Relaxed structures from a DFT study of these cases:
- MoCl5 adsorbed on bare C54-TiSi2(001)
- the reaction MoCl5 → MoCl3* + Cl* + Cl* (in which further bonds part too) on bare C54-TiSi2(001)

They can include metastable forms and reference structures, such as a clean host or a free molecule. Learned potentials proposed many of the starting structures, and made any amorphous part.

A slab (Cl5MoSi64Ti32, net moment 1.1 μB), relaxed in r2SCAN+rVV10 with the first 48 atoms held:
102
Lattice="12.5473 0 0 -1.763 12.492 0 0 0 25" pbc="T T F"
Si 4.962 0.254 6
Ti 2.242 0.781 6
Si 12.07 1.307 6
Si 9.447 1.816 6
Ti 6.727 2.342 6
Si 4.008 2.869 6
Si 1.384 3.377 6
Ti 11.212 3.904 6
Si 8.493 4.43 6
Si 5.869 4.939 6
Ti 3.15 5.465 6
Si 0.43 5.992 6
Si 10.354 6.5 6
Ti 7.634 7.027 6
Si 4.915 7.553 6
Si 2.292 8.062 6
Ti -0.428 8.588 6
Si 9.4 9.115 6
Si 6.776 9.623 6
Ti 4.057 10.15 6
Si 1.338 10.676 6
Si -1.286 11.184 6
Ti 8.542 11.711 6
Si 5.822 12.238 6
Ti 0 0 8.127
Si 9.828 0.527 8.127
Si 7.204 1.035 8.127
Ti 4.485 1.562 8.127
Si 1.765 2.088 8.127
Si 11.689 2.596 8.127
Ti 8.97 3.123 8.127
Si 6.25 3.65 8.127
Si 3.627 4.158 8.127
Ti 0.907 4.684 8.127
Si 10.735 5.211 8.127
Si 8.112 5.719 8.127
Ti 5.392 6.246 8.127
Si 2.673 6.773 8.127
Si 0.049 7.281 8.127
Ti 9.877 7.808 8.127
Si 7.158 8.334 8.127
Si 4.534 8.842 8.127
Ti 1.814 9.369 8.127
Si -0.905 9.896 8.127
Si 9.019 10.404 8.127
Ti 6.299 10.93 8.127
Si 3.58 11.457 8.127
Si 0.956 11.965 8.127
Ti 6.273 0 10.242
Si 8.063 2.058 10.246
Ti 2.708 3.118 10.246
Si 4.482 5.188 10.247
Ti -0.881 6.246 10.226
Si 6.303 7.304 10.247
Ti 8.076 9.374 10.248
Si 2.72 10.434 10.246
Si 3.531 0.561 10.282
Si 0.899 1.088 10.302
Ti 10.753 1.545 10.319
Si 5.433 2.548 10.281
Si -0.031 3.659 10.323
Si 9.894 4.192 10.253
Ti 7.17 4.684 10.344
Si 1.834 5.702 10.29
Si 8.95 6.789 10.289
Ti 3.614 7.808 10.344
Si 0.891 8.299 10.253
Si 10.815 8.832 10.323
Si 5.352 9.944 10.281
Ti 0.031 10.947 10.32
Si 9.884 11.405 10.303
Si 7.253 11.933 10.281
Si 10.271 3.035 12.318
Si 0.514 9.455 12.317
Si 11.269 0.046 12.408
Ti 8.587 0.766 12.396
Si 5.81 1.209 12.437
Si 3.191 1.848 12.41
Si 7.708 3.172 12.351
Ti 4.987 3.857 12.376
Si 2.201 4.402 12.365
Si -0.474 5.024 12.427
Si 6.668 6.22 12.362
Si 4.112 6.271 12.361
Si 11.259 7.467 12.427
Si 8.585 8.084 12.363
Ti 5.799 8.636 12.375
Si 3.078 9.321 12.351
Si 7.594 10.65 12.407
Si 4.974 11.283 12.436
Ti 2.197 11.726 12.396
Si -0.483 12.449 12.407
Ti 9.434 5.512 12.527
Ti 1.351 6.979 12.527
Ti 0.393 2.471 12.618
Ti 10.39 10.02 12.619
Mo -0.881 6.245 14.624
Cl -0.101 3.675 14.868
Cl 9.336 5.512 14.874
Cl 1.448 6.98 14.874
Cl 10.877 8.828 14.863
Cl -0.881 6.249 16.992

A slab (Cl5MoSi64Ti32, net moment 0.9 μB), relaxed in r2SCAN+rVV10 with the first 48 atoms held:
102
Lattice="12.5473 0 0 -1.763 12.492 0 0 0 25" pbc="T T F"
Si 4.962 0.254 6
Ti 2.242 0.781 6
Si 12.07 1.307 6
Si 9.447 1.816 6
Ti 6.727 2.342 6
Si 4.008 2.869 6
Si 1.384 3.377 6
Ti 11.212 3.904 6
Si 8.493 4.43 6
Si 5.869 4.939 6
Ti 3.15 5.465 6
Si 0.43 5.992 6
Si 10.354 6.5 6
Ti 7.634 7.027 6
Si 4.915 7.553 6
Si 2.292 8.062 6
Ti -0.428 8.588 6
Si 9.4 9.115 6
Si 6.776 9.623 6
Ti 4.057 10.15 6
Si 1.338 10.676 6
Si -1.286 11.184 6
Ti 8.542 11.711 6
Si 5.822 12.238 6
Ti 0 0 8.127
Si 9.828 0.527 8.127
Si 7.204 1.035 8.127
Ti 4.485 1.562 8.127
Si 1.765 2.088 8.127
Si 11.689 2.596 8.127
Ti 8.97 3.123 8.127
Si 6.25 3.65 8.127
Si 3.627 4.158 8.127
Ti 0.907 4.684 8.127
Si 10.735 5.211 8.127
Si 8.112 5.719 8.127
Ti 5.392 6.246 8.127
Si 2.673 6.773 8.127
Si 0.049 7.281 8.127
Ti 9.877 7.808 8.127
Si 7.158 8.334 8.127
Si 4.534 8.842 8.127
Ti 1.814 9.369 8.127
Si -0.905 9.896 8.127
Si 9.019 10.404 8.127
Ti 6.299 10.93 8.127
Si 3.58 11.457 8.127
Si 0.956 11.965 8.127
Ti 2.696 3.123 10.239
Si 6.303 7.296 10.238
Ti 8.088 9.369 10.248
Si 9.873 11.442 10.237
Si 3.532 0.588 10.288
Si 0.916 1.067 10.287
Ti 10.751 1.556 10.326
Si 8.07 2.074 10.277
Si 5.399 2.621 10.266
Si -0.007 3.625 10.266
Si 9.87 4.171 10.277
Ti 7.188 4.69 10.326
Si 4.476 5.178 10.286
Si 1.86 5.657 10.288
Ti -0.862 6.253 10.291
Si 8.957 6.786 10.298
Ti 3.592 7.798 10.331
Si 0.9 8.321 10.262
Si 10.8 8.846 10.253
Si 5.377 9.892 10.253
Si 2.729 10.417 10.261
Ti 0.038 10.939 10.331
Si 7.22 11.952 10.298
Ti 4.491 12.485 10.291
Si 11.248 0.062 12.317
Si 5.757 1.416 12.314
Si -0.364 4.829 12.314
Si 6.692 6.184 12.317
Si 11.113 7.687 12.348
Si 5.064 11.051 12.348
Si 10.291 2.996 12.378
Si 7.649 3.25 12.377
Si 4.12 6.353 12.383
Ti 1.4 6.975 12.365
Si 8.551 8.094 12.411
Ti 5.829 8.586 12.389
Si 3.08 9.293 12.392
Si 0.55 9.446 12.392
Ti 10.347 10.152 12.389
Si 7.625 10.644 12.411
Ti 2.23 11.762 12.365
Si -0.49 12.384 12.383
Ti 8.516 0.803 12.474
Si 3.124 1.923 12.459
Ti 0.379 2.355 12.544
Ti 5.014 3.89 12.544
Si 2.269 4.323 12.459
Ti 9.423 5.443 12.474
Mo 8.97 3.123 14.501
Cl 11.518 2.405 14.718
Cl 6.421 3.842 14.718
Cl 8.424 0.752 14.813
Cl 9.514 5.494 14.813
Cl 8.968 3.123 16.883

A slab (Cl5MoSi64Ti32, net moment 1.8 μB), relaxed in r2SCAN+rVV10 with the first 48 atoms held:
102
Lattice="12.5473 0 0 -1.763 12.492 0 0 0 25" pbc="T T F"
Si 4.962 0.254 6
Ti 2.242 0.781 6
Si 12.07 1.307 6
Si 9.447 1.816 6
Ti 6.727 2.342 6
Si 4.008 2.869 6
Si 1.384 3.377 6
Ti 11.212 3.904 6
Si 8.493 4.43 6
Si 5.869 4.939 6
Ti 3.15 5.465 6
Si 0.43 5.992 6
Si 10.354 6.5 6
Ti 7.634 7.027 6
Si 4.915 7.553 6
Si 2.292 8.062 6
Ti -0.428 8.588 6
Si 9.4 9.115 6
Si 6.776 9.623 6
Ti 4.057 10.15 6
Si 1.338 10.676 6
Si -1.286 11.184 6
Ti 8.542 11.711 6
Si 5.822 12.238 6
Ti 0 0 8.127
Si 9.828 0.527 8.127
Si 7.204 1.035 8.127
Ti 4.485 1.562 8.127
Si 1.765 2.088 8.127
Si 11.689 2.596 8.127
Ti 8.97 3.123 8.127
Si 6.25 3.65 8.127
Si 3.627 4.158 8.127
Ti 0.907 4.684 8.127
Si 10.735 5.211 8.127
Si 8.112 5.719 8.127
Ti 5.392 6.246 8.127
Si 2.673 6.773 8.127
Si 0.049 7.281 8.127
Ti 9.877 7.808 8.127
Si 7.158 8.334 8.127
Si 4.534 8.842 8.127
Ti 1.814 9.369 8.127
Si -0.905 9.896 8.127
Si 9.019 10.404 8.127
Ti 6.299 10.93 8.127
Si 3.58 11.457 8.127
Si 0.956 11.965 8.127
Si 3.57 0.519 10.239
Ti 10.743 1.553 10.238
Ti 8.104 9.378 10.237
Si 2.728 10.413 10.239
Si 0.927 1.064 10.299
Si 8.055 2.034 10.26
Si 5.427 2.585 10.282
Ti 2.706 3.114 10.317
Si -0.03 3.62 10.261
Si 9.907 4.108 10.293
Ti 7.225 4.658 10.316
Si 4.494 5.184 10.27
Si 1.806 5.744 10.27
Ti 11.621 6.272 10.315
Si 8.939 6.825 10.293
Si 6.329 7.311 10.261
Ti 3.593 7.816 10.319
Si 0.874 8.343 10.281
Si 10.793 8.895 10.261
Si 5.371 9.869 10.3
Ti 0.013 10.95 10.293
Si 9.828 11.499 10.289
Si 7.258 11.922 10.29
Ti 4.525 12.471 10.291
Si 3.255 1.651 12.319
Si -0.386 4.823 12.31
Si 6.687 6.109 12.31
Si 3.046 9.284 12.32
Si 11.273 0.393 12.433
Ti 8.548 0.695 12.424
Si 5.826 1.389 12.388
Si 10.364 2.819 12.45
Si 7.795 3.173 12.364
Si 2.184 4.524 12.359
Ti 9.422 5.466 12.356
Si 4.115 6.401 12.357
Si 11.046 7.754 12.367
Si 0.471 9.531 12.387
Ti 10.301 10.236 12.423
Si 7.578 10.53 12.437
Si 5.017 11.079 12.401
Ti 2.269 11.713 12.379
Si -0.472 12.35 12.396
Ti 0.52 2.411 12.537
Ti 4.959 3.937 12.464
Ti 1.343 6.99 12.464
Si 8.48 8.119 12.454
Ti 5.774 8.518 12.537
Mo 3.15 5.464 14.472
Cl 1.63 3.305 14.7
Cl 4.666 7.623 14.702
Cl 5.064 3.965 14.805
Cl 1.236 6.964 14.805
Cl 3.151 5.465 16.853

A slab (Cl5MoSi64Ti32, net moment 1 μB), relaxed in r2SCAN+rVV10 with the first 48 atoms held:
102
Lattice="12.5473 0 0 -1.763 12.492 0 0 0 25" pbc="T T F"
Si 4.962 0.254 6
Ti 2.242 0.781 6
Si 12.07 1.307 6
Si 9.447 1.816 6
Ti 6.727 2.342 6
Si 4.008 2.869 6
Si 1.384 3.377 6
Ti 11.212 3.904 6
Si 8.493 4.43 6
Si 5.869 4.939 6
Ti 3.15 5.465 6
Si 0.43 5.992 6
Si 10.354 6.5 6
Ti 7.634 7.027 6
Si 4.915 7.553 6
Si 2.292 8.062 6
Ti -0.428 8.588 6
Si 9.4 9.115 6
Si 6.776 9.623 6
Ti 4.057 10.15 6
Si 1.338 10.676 6
Si -1.286 11.184 6
Ti 8.542 11.711 6
Si 5.822 12.238 6
Ti 0 0 8.127
Si 9.828 0.527 8.127
Si 7.204 1.035 8.127
Ti 4.485 1.562 8.127
Si 1.765 2.088 8.127
Si 11.689 2.596 8.127
Ti 8.97 3.123 8.127
Si 6.25 3.65 8.127
Si 3.627 4.158 8.127
Ti 0.907 4.684 8.127
Si 10.735 5.211 8.127
Si 8.112 5.719 8.127
Ti 5.392 6.246 8.127
Si 2.673 6.773 8.127
Si 0.049 7.281 8.127
Ti 9.877 7.808 8.127
Si 7.158 8.334 8.127
Si 4.534 8.842 8.127
Ti 1.814 9.369 8.127
Si -0.905 9.896 8.127
Si 9.019 10.404 8.127
Ti 6.299 10.93 8.127
Si 3.58 11.457 8.127
Si 0.956 11.965 8.127
Si 9.871 4.188 10.243
Ti 11.638 6.262 10.219
Si 6.311 7.309 10.24
Ti 3.616 7.805 10.238
Ti 8.102 9.366 10.242
Si 5.364 9.887 10.246
Si 3.553 0.553 10.326
Si 0.906 1.08 10.283
Ti 10.737 1.565 10.347
Si 8.042 2.081 10.257
Si 5.402 2.61 10.298
Ti 2.697 3.109 10.27
Si -0.026 3.688 10.306
Ti 7.183 4.688 10.334
Si 4.447 5.207 10.277
Si 1.836 5.736 10.29
Si 8.925 6.816 10.279
Si 0.917 8.265 10.27
Si 10.832 8.809 10.284
Si 2.736 10.401 10.306
Si 9.883 11.437 10.259
Si 7.24 11.911 10.276
Ti 4.514 12.489 10.312
Ti 0.031 10.922 10.352
Si 2.253 4.407 12.326
Si 6.649 6.177 12.336
Si 4.074 6.466 12.32
Si 5.083 11.072 12.34
Si 11.292 0.064 12.378
Ti 8.554 0.735 12.355
Si 5.64 1.394 12.381
Si 10.23 3.09 12.351
Si 7.671 3.163 12.383
Si -0.471 5.032 12.362
Ti 9.361 5.504 12.379
Si 11.158 7.501 12.405
Si 8.556 8.153 12.435
Ti 5.812 8.589 12.397
Si 3.131 9.135 12.374
Si 0.544 9.372 12.355
Ti 10.399 10.127 12.396
Si 7.668 10.597 12.434
Si -0.441 12.459 12.372
Si 3.073 1.954 12.618
Ti 0.418 2.444 12.561
Ti 4.905 3.942 12.562
Ti 1.401 6.922 12.596
Ti 2.24 11.708 12.57
Mo 2.556 3.501 14.624
Cl 2.307 11.368 14.789
Cl 0.23 2.767 14.916
Cl 4.868 4.28 14.919
Cl 1.793 5.943 14.906
Cl 3.129 1.736 15.982

A slab (Cl5MoSi64Ti32, net moment 0.6 μB), relaxed in r2SCAN+rVV10 with the first 48 atoms held:
102
Lattice="12.5473 0 0 -1.763 12.492 0 0 0 25" pbc="T T F"
Si 4.962 0.254 6
Ti 2.242 0.781 6
Si 12.07 1.307 6
Si 9.447 1.816 6
Ti 6.727 2.342 6
Si 4.008 2.869 6
Si 1.384 3.377 6
Ti 11.212 3.904 6
Si 8.493 4.43 6
Si 5.869 4.939 6
Ti 3.15 5.465 6
Si 0.43 5.992 6
Si 10.354 6.5 6
Ti 7.634 7.027 6
Si 4.915 7.553 6
Si 2.292 8.062 6
Ti -0.428 8.588 6
Si 9.4 9.115 6
Si 6.776 9.623 6
Ti 4.057 10.15 6
Si 1.338 10.676 6
Si -1.286 11.184 6
Ti 8.542 11.711 6
Si 5.822 12.238 6
Ti 0 0 8.127
Si 9.828 0.527 8.127
Si 7.204 1.035 8.127
Ti 4.485 1.562 8.127
Si 1.765 2.088 8.127
Si 11.689 2.596 8.127
Ti 8.97 3.123 8.127
Si 6.25 3.65 8.127
Si 3.627 4.158 8.127
Ti 0.907 4.684 8.127
Si 10.735 5.211 8.127
Si 8.112 5.719 8.127
Ti 5.392 6.246 8.127
Si 2.673 6.773 8.127
Si 0.049 7.281 8.127
Ti 9.877 7.808 8.127
Si 7.158 8.334 8.127
Si 4.534 8.842 8.127
Ti 1.814 9.369 8.127
Si -0.905 9.896 8.127
Si 9.019 10.404 8.127
Ti 6.299 10.93 8.127
Si 3.58 11.457 8.127
Si 0.956 11.965 8.127
Si 8.171 1.974 10.232
Si 5.29 2.65 10.218
Si 6.327 7.286 10.25
Ti 3.611 7.817 10.226
Si 10.81 8.858 10.243
Ti 8.095 9.372 10.233
Si 9.886 11.431 10.242
Si 3.568 0.505 10.307
Si 0.937 1.031 10.264
Ti 10.777 1.523 10.303
Ti 2.711 3.105 10.291
Si 0.004 3.631 10.264
Si 9.82 4.22 10.266
Ti 7.164 4.677 10.344
Si 4.452 5.289 10.269
Si 1.83 5.75 10.264
Ti 11.637 6.267 10.305
Si 8.937 6.819 10.29
Si 0.9 8.293 10.297
Si 5.354 9.9 10.25
Si 2.78 10.365 10.302
Ti 0.059 10.91 10.311
Si 7.252 11.908 10.32
Ti 6.276 0.009 10.366
Si 6.776 2.472 12.062
Si 10.347 2.973 12.249
Si 11.385 0.103 12.314
Si 2.149 4.495 12.294
Si -0.361 4.866 12.343
Si 6.646 6.125 12.337
Si 11.094 7.724 12.329
Si 3.361 1.685 12.422
Ti 0.443 2.393 12.449
Ti 4.786 4.006 12.382
Ti 9.502 5.539 12.425
Si 4.041 6.584 12.414
Si 8.523 8.121 12.407
Ti 5.866 8.584 12.395
Si 3.139 8.992 12.434
Si 0.53 9.433 12.403
Ti 10.379 10.172 12.394
Si 7.711 10.597 12.441
Si 5.207 11.032 12.406
Ti 2.217 11.599 12.433
Si -0.381 12.418 12.359
Ti 1.321 6.936 12.53
Ti 8.62 0.703 12.555
Si 5.985 0.509 13.131
Mo 11.107 3.913 14.42
Cl 9.497 1.841 14.617
Cl 9.174 5.391 14.726
Cl 0.137 6.037 14.692
Cl 0.464 2.408 14.794
Cl 11.056 3.899 16.797
